Relaxed surfaces of Bi2Si3O9 (P63/m)

Miller indices refer to the conventional cell with roughly a = 6.8 Å, c = 9.8 Å. A slab's termination, or an adsorbate's site, needn't be the most stable one. Unless it was free, the lattice is the bulk crystal's, which may come from another functional.

A (10-11) slab (12 Bi, 54 O and 18 Si atoms), relaxed in r2SCAN:
84
Lattice="6.8436 0 0 3.4218 11.2053 0 0 0 29.3069" pbc="T T F"
Bi 0.431 0.504 6.571
O 7.349 2.536 7.104
O 5.4 0.005 7.28
O 9.221 8.666 7.821
O 4.96 10.817 8.041
Si 6.911 3.276 8.46
Si 8.679 10.073 8.455
O 5.289 3.177 8.625
Bi 3.476 7.121 8.644
O 7.352 4.829 8.694
O 7.167 9.858 8.962
O 5.145 8.268 9.059
Si 5.569 9.854 9.191
O 7.544 2.399 9.733
O 2.949 3.712 9.693
O 9.564 10.526 9.699
Si 4.54 3.735 9.939
O 4.934 5.272 10.23
Bi 6.893 6.02 10.472
O 2.547 7.332 10.52
Si 1.763 3.195 10.659
O 5.294 10.335 10.732
O 4.885 2.764 11.202
O 7.859 4.392 11.45
Bi 0.033 0.006 11.48
O 2.37 2.212 11.803
Si 2.939 7.863 12.005
O 4.335 0.457 12.292
Si 3.927 2.005 12.302
O 9.449 9.415 12.265
O 4.493 7.543 12.383
Bi 6.839 9.809 12.861
O 6.053 5.591 13.028
O 8.796 7.04 13.027
O 5.101 10.869 13.568
O 4.267 2.742 13.688
Bi 6.863 3.695 13.693
Si 5.141 6.755 13.676
O 1.747 4.743 14.42
Si 2.265 6.272 14.436
O 6.018 7.851 14.471
O 3.903 6.178 14.576
O 6.362 0.559 14.731
O 7.669 10.091 14.835
Si 1.157 0.465 14.87
O 1.675 1.994 14.887
Bi 3.402 3.042 15.614
O 5.998 3.995 15.619
Si 8.546 11.187 15.631
O 8.586 7.074 15.739
O 4.213 1.146 16.279
O 4.891 10.902 16.279
Bi 6.848 8.133 16.445
O 9.194 10.399 16.924
Si 6.338 4.732 17.005
O 5.93 6.28 17.015
O 4.238 8.528 17.042
Si 3.904 10.079 17.302
O 7.895 4.525 17.503
Bi 3.389 6.731 17.827
O 2.406 2.345 17.857
O 5.381 3.973 18.105
Si 1.659 3.542 18.648
O 8.393 7.607 18.575
Bi 3.372 0.717 18.835
O 4.297 10.61 18.786
O 5.332 1.465 19.077
Si 5.725 3.002 19.368
O 7.316 3.025 19.614
O 2.722 4.338 19.574
O 4.123 7.416 19.607
Si 8.118 8.088 20.116
O 8.542 9.674 20.248
O 6.52 8.084 20.345
O 2.914 1.908 20.613
O 4.977 3.56 20.682
Bi 3.367 10.821 20.663
Si 3.355 3.461 20.847
Si 5.008 7.87 20.852
O 8.727 7.125 21.266
O 4.466 9.277 21.486
O 4.866 6.732 22.027
O 2.916 4.201 22.203
Bi 2.991 6.233 22.736
